Relaxed structures from a DFT study of ZnMe2 adsorbed on bare Ru(0001)

They can include metastable forms and reference structures, such as a clean host or a free molecule. Learned potentials proposed many of the starting structures, and made any amorphous part.

A slab (C2H6Ru64Zn), relaxed in r2SCAN+rVV10 with the first 32 atoms held:
73
Lattice="10.788 0 0 -5.394 9.3427 0 0 0 27" pbc="T T F"
Ru 0 1.557 5
Ru 2.697 1.557 5
Ru 5.394 1.557 5
Ru 8.091 1.557 5
Ru -1.349 3.893 5
Ru 1.349 3.893 5
Ru 4.045 3.893 5
Ru 6.743 3.893 5
Ru -2.697 6.229 5
Ru 0 6.229 5
Ru 2.697 6.229 5
Ru 5.394 6.229 5
Ru -4.045 8.564 5
Ru -1.349 8.564 5
Ru 1.349 8.564 5
Ru 4.045 8.564 5
Ru 1.349 0.779 7.126
Ru 4.045 0.779 7.126
Ru 6.743 0.779 7.126
Ru 9.44 0.779 7.126
Ru 0 3.114 7.126
Ru 2.697 3.114 7.126
Ru 5.394 3.114 7.126
Ru 8.091 3.114 7.126
Ru -1.349 5.45 7.126
Ru 1.349 5.45 7.126
Ru 4.045 5.45 7.126
Ru 6.743 5.45 7.126
Ru -2.697 7.786 7.126
Ru 0 7.786 7.126
Ru 2.697 7.786 7.126
Ru 5.394 7.786 7.126
Ru 2.703 1.55 9.25
Ru 0.015 1.558 9.24
Ru 5.396 1.558 9.239
Ru 8.097 1.557 9.247
Ru -1.345 3.886 9.237
Ru 1.353 3.888 9.248
Ru 4.063 3.893 9.239
Ru -2.688 6.223 9.249
Ru 0.011 6.228 9.245
Ru 2.705 6.216 9.242
Ru 5.4 6.226 9.248
Ru -4.041 8.556 9.238
Ru -1.335 8.558 9.247
Ru 1.352 8.558 9.248
Ru 4.059 8.555 9.245
Ru 6.753 3.885 9.252
Ru 1.364 0.765 11.303
Ru 4.035 0.78 11.296
Ru 6.767 0.765 11.321
Ru 9.424 0.765 11.321
Ru 0 3.124 11.304
Ru 2.714 3.117 11.305
Ru 5.386 3.119 11.294
Ru 8.106 3.148 11.294
Ru -1.34 5.448 11.294
Ru 1.347 5.432 11.297
Ru 4.052 5.433 11.293
Ru 6.745 5.447 11.296
Ru -2.692 7.789 11.295
Ru -0.027 7.763 11.293
Ru 2.701 7.807 11.318
Ru 5.433 7.771 11.293
C 8.082 0 13.014
H 7.187 0.507 13.445
H 2.684 8.309 13.435
H 8.967 0.508 13.46
Zn 1.396 2.361 13.464
C 1.292 2.283 15.399
H 1.204 1.246 15.728
H 2.193 2.717 15.838
H 0.424 2.843 15.752

A slab (C2H6Ru64Zn), relaxed in r2SCAN+rVV10 with the first 32 atoms held:
73
Lattice="10.788 0 0 -5.394 9.3427 0 0 0 27" pbc="T T F"
Ru 0 1.557 5
Ru 2.697 1.557 5
Ru 5.394 1.557 5
Ru 8.091 1.557 5
Ru -1.349 3.893 5
Ru 1.349 3.893 5
Ru 4.045 3.893 5
Ru 6.743 3.893 5
Ru -2.697 6.229 5
Ru 0 6.229 5
Ru 2.697 6.229 5
Ru 5.394 6.229 5
Ru -4.045 8.564 5
Ru -1.349 8.564 5
Ru 1.349 8.564 5
Ru 4.045 8.564 5
Ru 1.349 0.779 7.126
Ru 4.045 0.779 7.126
Ru 6.743 0.779 7.126
Ru 9.44 0.779 7.126
Ru 0 3.114 7.126
Ru 2.697 3.114 7.126
Ru 5.394 3.114 7.126
Ru 8.091 3.114 7.126
Ru -1.349 5.45 7.126
Ru 1.349 5.45 7.126
Ru 4.045 5.45 7.126
Ru 6.743 5.45 7.126
Ru -2.697 7.786 7.126
Ru 0 7.786 7.126
Ru 2.697 7.786 7.126
Ru 5.394 7.786 7.126
Ru 5.409 1.547 9.245
Ru 8.096 1.546 9.246
Ru 0.01 1.556 9.248
Ru 2.707 1.555 9.249
Ru -1.342 3.892 9.249
Ru 4.056 3.892 9.25
Ru 6.751 3.889 9.244
Ru -2.686 6.221 9.236
Ru 0.01 6.223 9.249
Ru 2.704 6.224 9.25
Ru 5.401 6.221 9.236
Ru -1.343 8.567 9.237
Ru 4.056 8.568 9.237
Ru 1.357 3.896 9.251
Ru -4.038 8.558 9.253
Ru 1.356 8.554 9.282
Ru 1.354 0.774 11.291
Ru 4.041 0.804 11.287
Ru 6.749 0.82 11.305
Ru 9.458 0.807 11.288
Ru 0.004 3.126 11.296
Ru 2.703 3.126 11.296
Ru 5.406 3.103 11.297
Ru 8.087 3.101 11.296
Ru -1.352 5.418 11.288
Ru 1.352 5.417 11.301
Ru 4.055 5.42 11.287
Ru 6.747 5.453 11.292
Ru -2.719 7.79 11.277
Ru 5.425 7.789 11.277
Ru -0.065 7.777 11.353
Ru 2.771 7.78 11.352
H -1.433 7.62 13.381
H 4.139 7.63 13.374
Zn 1.354 7.887 13.42
C -0.537 7.795 13.991
C 3.245 7.791 13.991
H -0.703 8.731 14.528
H 3.408 8.723 14.537
H -0.486 6.945 14.679
H 3.204 6.933 14.669

A slab (C2H6Ru64Zn), relaxed in r2SCAN+rVV10 with the first 32 atoms held:
73
Lattice="10.788 0 0 -5.394 9.3427 0 0 0 27" pbc="T T F"
Ru 0 1.557 5
Ru 2.697 1.557 5
Ru 5.394 1.557 5
Ru 8.091 1.557 5
Ru -1.349 3.893 5
Ru 1.349 3.893 5
Ru 4.045 3.893 5
Ru 6.743 3.893 5
Ru -2.697 6.229 5
Ru 0 6.229 5
Ru 2.697 6.229 5
Ru 5.394 6.229 5
Ru -4.045 8.564 5
Ru -1.349 8.564 5
Ru 1.349 8.564 5
Ru 4.045 8.564 5
Ru 1.349 0.779 7.126
Ru 4.045 0.779 7.126
Ru 6.743 0.779 7.126
Ru 9.44 0.779 7.126
Ru 0 3.114 7.126
Ru 2.697 3.114 7.126
Ru 5.394 3.114 7.126
Ru 8.091 3.114 7.126
Ru -1.349 5.45 7.126
Ru 1.349 5.45 7.126
Ru 4.045 5.45 7.126
Ru 6.743 5.45 7.126
Ru -2.697 7.786 7.126
Ru 0 7.786 7.126
Ru 2.697 7.786 7.126
Ru 5.394 7.786 7.126
Ru 5.406 1.548 9.244
Ru 2.709 1.56 9.234
Ru 8.093 1.559 9.245
Ru 1.357 3.882 9.247
Ru -2.691 6.225 9.238
Ru 0.007 6.22 9.233
Ru 2.711 6.225 9.246
Ru 5.401 6.215 9.242
Ru -4.035 8.557 9.239
Ru 1.364 8.565 9.237
Ru 4.052 8.559 9.249
Ru 0.006 1.558 9.254
Ru -1.339 3.881 9.253
Ru 4.049 3.89 9.25
Ru 6.756 3.889 9.251
Ru -1.347 8.561 9.254
Ru 1.333 0.765 11.322
Ru 4.057 0.799 11.303
Ru 6.732 0.772 11.298
Ru 9.464 0.764 11.326
Ru 2.709 3.112 11.294
Ru 5.396 3.106 11.295
Ru 8.089 3.122 11.296
Ru 0.011 3.15 11.297
Ru 4.044 5.439 11.292
Ru 6.755 5.445 11.291
Ru -1.346 5.45 11.298
Ru 1.345 5.457 11.29
Ru -2.675 7.759 11.303
Ru 0.024 7.772 11.301
Ru 2.664 7.763 11.291
Ru 5.406 7.806 11.32
C 10.781 -0.001 13.016
H 9.885 0.503 13.449
H 5.389 8.308 13.437
Zn -1.258 8.546 13.449
H 0.877 0.511 13.461
C -1.467 8.653 15.376
H 3.915 0.354 15.692
H -2.401 8.176 15.68
H -0.637 8.143 15.868

The free adsorbate (C2H6Zn), relaxed in r2SCAN+rVV10:
9
C2H6Zn
Zn 0 0 -0.006
C 1.914 -0.002 -0.002
H 2.31 0.945 0.374
H 2.314 -0.151 -1.007
H 2.307 -0.8 0.632
C -1.914 0.002 0.001
H -2.316 -0.089 -1.011
H -2.307 -0.831 0.589
H -2.308 0.925 0.431

A slab (C2H6Ru64Zn), relaxed in rev-vdW-DF2 with the first 32 atoms held:
73
Lattice="10.8452 0 0 -5.4226 9.3922 0 0 0 27.1431" pbc="T T F"
Ru 0 1.565 5.026
Ru 2.711 1.565 5.026
Ru 5.423 1.565 5.026
Ru 8.134 1.565 5.026
Ru -1.356 3.914 5.026
Ru 1.356 3.914 5.026
Ru 4.066 3.914 5.026
Ru 6.779 3.914 5.026
Ru -2.711 6.262 5.026
Ru 0 6.262 5.026
Ru 2.711 6.262 5.026
Ru 5.423 6.262 5.026
Ru -4.066 8.609 5.026
Ru -1.356 8.609 5.026
Ru 1.356 8.609 5.026
Ru 4.066 8.609 5.026
Ru 1.356 0.783 7.164
Ru 4.066 0.783 7.164
Ru 6.779 0.783 7.164
Ru 9.49 0.783 7.164
Ru 0 3.131 7.164
Ru 2.711 3.131 7.164
Ru 5.423 3.131 7.164
Ru 8.134 3.131 7.164
Ru -1.356 5.479 7.164
Ru 1.356 5.479 7.164
Ru 4.066 5.479 7.164
Ru 6.779 5.479 7.164
Ru -2.711 7.827 7.164
Ru 0 7.827 7.164
Ru 2.711 7.827 7.164
Ru 5.423 7.827 7.164
Ru 0.007 1.558 9.299
Ru 2.709 1.567 9.286
Ru 5.434 1.562 9.297
Ru 8.148 1.558 9.287
Ru -1.348 3.909 9.295
Ru 1.366 3.911 9.299
Ru 4.072 3.902 9.289
Ru 6.782 3.913 9.294
Ru -2.709 6.258 9.294
Ru 0.013 6.253 9.287
Ru 2.714 6.254 9.295
Ru 5.436 6.254 9.293
Ru -4.054 8.611 9.289
Ru -1.347 8.602 9.297
Ru 1.354 8.611 9.284
Ru 4.075 8.611 9.295
Ru 1.368 0.784 11.355
Ru 4.064 0.784 11.366
Ru 6.785 0.792 11.364
Ru 9.491 0.817 11.357
Ru 0.002 3.13 11.357
Ru 2.716 3.12 11.355
Ru 5.428 3.115 11.356
Ru 8.134 3.128 11.355
Ru -1.353 5.481 11.355
Ru 1.327 5.46 11.356
Ru 4.071 5.498 11.379
Ru 6.813 5.459 11.352
Ru -2.694 7.83 11.356
Ru -0.004 7.817 11.364
Ru 2.733 7.814 11.382
Ru 5.408 7.814 11.379
C 4.07 7.043 13.072
H 4.076 6.004 13.502
H 3.181 7.556 13.526
H 4.972 7.557 13.502
Zn 5.382 0.026 13.558
C 0.069 9.363 15.511
H 0.296 8.339 15.841
H 4.53 0.284 15.942
H 6.283 0.649 15.856

A slab (C2H6Ru64Zn), relaxed in vdW-DF2 with the first 32 atoms held:
73
Lattice="11.1785 0 0 -5.5893 9.6809 0 0 0 27.9774" pbc="T T F"
Ru 0 1.613 5.181
Ru 2.795 1.613 5.181
Ru 5.589 1.613 5.181
Ru 8.384 1.613 5.181
Ru -1.398 4.034 5.181
Ru 1.398 4.034 5.181
Ru 4.191 4.034 5.181
Ru 6.987 4.034 5.181
Ru -2.795 6.455 5.181
Ru 0 6.455 5.181
Ru 2.795 6.455 5.181
Ru 5.589 6.455 5.181
Ru -4.191 8.874 5.181
Ru -1.398 8.874 5.181
Ru 1.398 8.874 5.181
Ru 4.191 8.874 5.181
Ru 1.398 0.807 7.384
Ru 4.191 0.807 7.384
Ru 6.987 0.807 7.384
Ru 9.782 0.807 7.384
Ru 0 3.227 7.384
Ru 2.795 3.227 7.384
Ru 5.589 3.227 7.384
Ru 8.384 3.227 7.384
Ru -1.398 5.647 7.384
Ru 1.398 5.647 7.384
Ru 4.191 5.647 7.384
Ru 6.987 5.647 7.384
Ru -2.795 8.068 7.384
Ru 0 8.068 7.384
Ru 2.795 8.068 7.384
Ru 5.589 8.068 7.384
Ru 0.007 1.607 9.583
Ru 2.792 1.615 9.57
Ru 5.6 1.609 9.585
Ru 8.398 1.608 9.57
Ru -1.39 4.03 9.579
Ru 1.407 4.031 9.583
Ru 4.197 4.024 9.578
Ru 6.991 4.033 9.577
Ru 0.012 6.445 9.57
Ru 2.797 6.447 9.582
Ru 5.602 6.447 9.579
Ru -2.792 6.451 9.577
Ru -4.181 8.875 9.579
Ru -1.388 8.867 9.585
Ru 1.396 8.875 9.576
Ru 4.199 8.877 9.582
Ru 1.411 0.808 11.701
Ru 4.187 0.81 11.718
Ru 6.996 0.819 11.714
Ru 9.781 0.844 11.7
Ru 0.001 3.227 11.702
Ru 2.8 3.214 11.701
Ru 5.595 3.213 11.701
Ru 8.383 3.224 11.701
Ru -1.395 5.65 11.701
Ru 1.365 5.629 11.7
Ru 7.023 5.626 11.696
Ru 4.196 5.668 11.722
Ru -2.78 8.07 11.701
Ru -0.005 8.053 11.714
Ru 2.819 8.054 11.724
Ru 5.574 8.054 11.722
C 4.191 7.261 13.566
Zn 5.544 0.023 13.978
H 4.196 6.235 13.973
H 3.31 7.769 13.991
H 5.081 7.77 13.972
C 0.058 9.643 15.978
H 6.449 0.618 16.317
H 0.259 8.62 16.297
H 4.697 0.297 16.397

A slab (C2H6Ru64Zn), relaxed in rev-vdW-DF2 with the first 32 atoms held:
73
Lattice="10.8452 0 0 -5.4226 9.3922 0 0 0 27.1431" pbc="T T F"
Ru 0 1.565 5.026
Ru 2.711 1.565 5.026
Ru 5.423 1.565 5.026
Ru 8.134 1.565 5.026
Ru -1.356 3.914 5.026
Ru 1.356 3.914 5.026
Ru 4.066 3.914 5.026
Ru 6.779 3.914 5.026
Ru -2.711 6.262 5.026
Ru 0 6.262 5.026
Ru 2.711 6.262 5.026
Ru 5.423 6.262 5.026
Ru -4.066 8.609 5.026
Ru -1.356 8.609 5.026
Ru 1.356 8.609 5.026
Ru 4.066 8.609 5.026
Ru 1.356 0.783 7.164
Ru 4.066 0.783 7.164
Ru 6.779 0.783 7.164
Ru 9.49 0.783 7.164
Ru 0 3.131 7.164
Ru 2.711 3.131 7.164
Ru 5.423 3.131 7.164
Ru 8.134 3.131 7.164
Ru -1.356 5.479 7.164
Ru 1.356 5.479 7.164
Ru 4.066 5.479 7.164
Ru 6.779 5.479 7.164
Ru -2.711 7.827 7.164
Ru 0 7.827 7.164
Ru 2.711 7.827 7.164
Ru 5.423 7.827 7.164
Ru 0.013 1.566 9.287
Ru 2.716 1.558 9.297
Ru 5.423 1.567 9.287
Ru 8.139 1.567 9.295
Ru -1.354 3.908 9.285
Ru 1.358 3.91 9.296
Ru 4.084 3.915 9.288
Ru 6.788 3.905 9.299
Ru 2.718 6.25 9.29
Ru -2.704 6.257 9.297
Ru 0.01 6.261 9.293
Ru 5.427 6.26 9.296
Ru -4.064 8.602 9.287
Ru -1.343 8.605 9.294
Ru 1.357 8.604 9.296
Ru 4.08 8.601 9.293
Ru 1.369 0.774 11.364
Ru 4.058 0.784 11.357
Ru 6.799 0.771 11.382
Ru 9.474 0.77 11.38
Ru 0.001 3.139 11.365
Ru 2.724 3.133 11.365
Ru 5.416 3.135 11.355
Ru 8.146 3.166 11.356
Ru -1.348 5.478 11.355
Ru 1.354 5.464 11.357
Ru 4.072 5.465 11.354
Ru 6.78 5.477 11.356
Ru -2.707 7.83 11.356
Ru -0.029 7.805 11.355
Ru 2.715 7.847 11.379
Ru 5.46 7.811 11.354
C 2.703 9.391 13.072
H 7.224 0.51 13.508
H 9.016 0.511 13.522
H 2.699 8.351 13.499
Zn 1.405 2.379 13.558
C 1.326 2.319 15.512
H 1.442 1.282 15.855
H 0.359 2.712 15.856
H 2.135 2.933 15.933

A slab (C2H6Ru64Zn), relaxed in vdW-DF2 with the first 32 atoms held:
73
Lattice="11.1785 0 0 -5.5893 9.6809 0 0 0 27.9774" pbc="T T F"
Ru 0 1.613 5.181
Ru 2.795 1.613 5.181
Ru 5.589 1.613 5.181
Ru 8.384 1.613 5.181
Ru -1.398 4.034 5.181
Ru 1.398 4.034 5.181
Ru 4.191 4.034 5.181
Ru 6.987 4.034 5.181
Ru -2.795 6.455 5.181
Ru 0 6.455 5.181
Ru 2.795 6.455 5.181
Ru 5.589 6.455 5.181
Ru -4.191 8.874 5.181
Ru -1.398 8.874 5.181
Ru 1.398 8.874 5.181
Ru 4.191 8.874 5.181
Ru 1.398 0.807 7.384
Ru 4.191 0.807 7.384
Ru 6.987 0.807 7.384
Ru 9.782 0.807 7.384
Ru 0 3.227 7.384
Ru 2.795 3.227 7.384
Ru 5.589 3.227 7.384
Ru 8.384 3.227 7.384
Ru -1.398 5.647 7.384
Ru 1.398 5.647 7.384
Ru 4.191 5.647 7.384
Ru 6.987 5.647 7.384
Ru -2.795 8.068 7.384
Ru 0 8.068 7.384
Ru 2.795 8.068 7.384
Ru 5.589 8.068 7.384
Ru 0.013 1.614 9.581
Ru 2.799 1.607 9.585
Ru 5.59 1.615 9.575
Ru 8.387 1.616 9.581
Ru -1.396 4.029 9.568
Ru 1.4 4.03 9.583
Ru 4.209 4.036 9.573
Ru 6.995 4.026 9.583
Ru -2.787 6.45 9.582
Ru 2.802 6.443 9.579
Ru 0.009 6.454 9.576
Ru 5.593 6.453 9.58
Ru -4.189 8.866 9.57
Ru -1.386 8.87 9.577
Ru 1.398 8.87 9.583
Ru 4.205 8.866 9.579
Ru 1.412 0.795 11.715
Ru 4.186 0.806 11.701
Ru 7.01 0.793 11.727
Ru 9.765 0.794 11.72
Ru -0.001 3.238 11.716
Ru 2.809 3.23 11.717
Ru 5.583 3.231 11.701
Ru 8.395 3.264 11.7
Ru -1.389 5.645 11.701
Ru 1.396 5.634 11.702
Ru 4.197 5.633 11.701
Ru 6.989 5.646 11.702
Ru -0.032 8.044 11.698
Ru -2.791 8.072 11.701
Ru 2.797 8.089 11.721
Ru 5.628 8.051 11.698
C 8.364 0 13.567
H 7.479 0.509 13.986
H 9.25 0.507 13.981
Zn 1.448 2.452 13.98
H 2.773 8.655 13.972
C 1.351 2.396 15.98
H 1.279 1.358 16.308
H 0.472 2.949 16.313
H 2.251 2.85 16.396
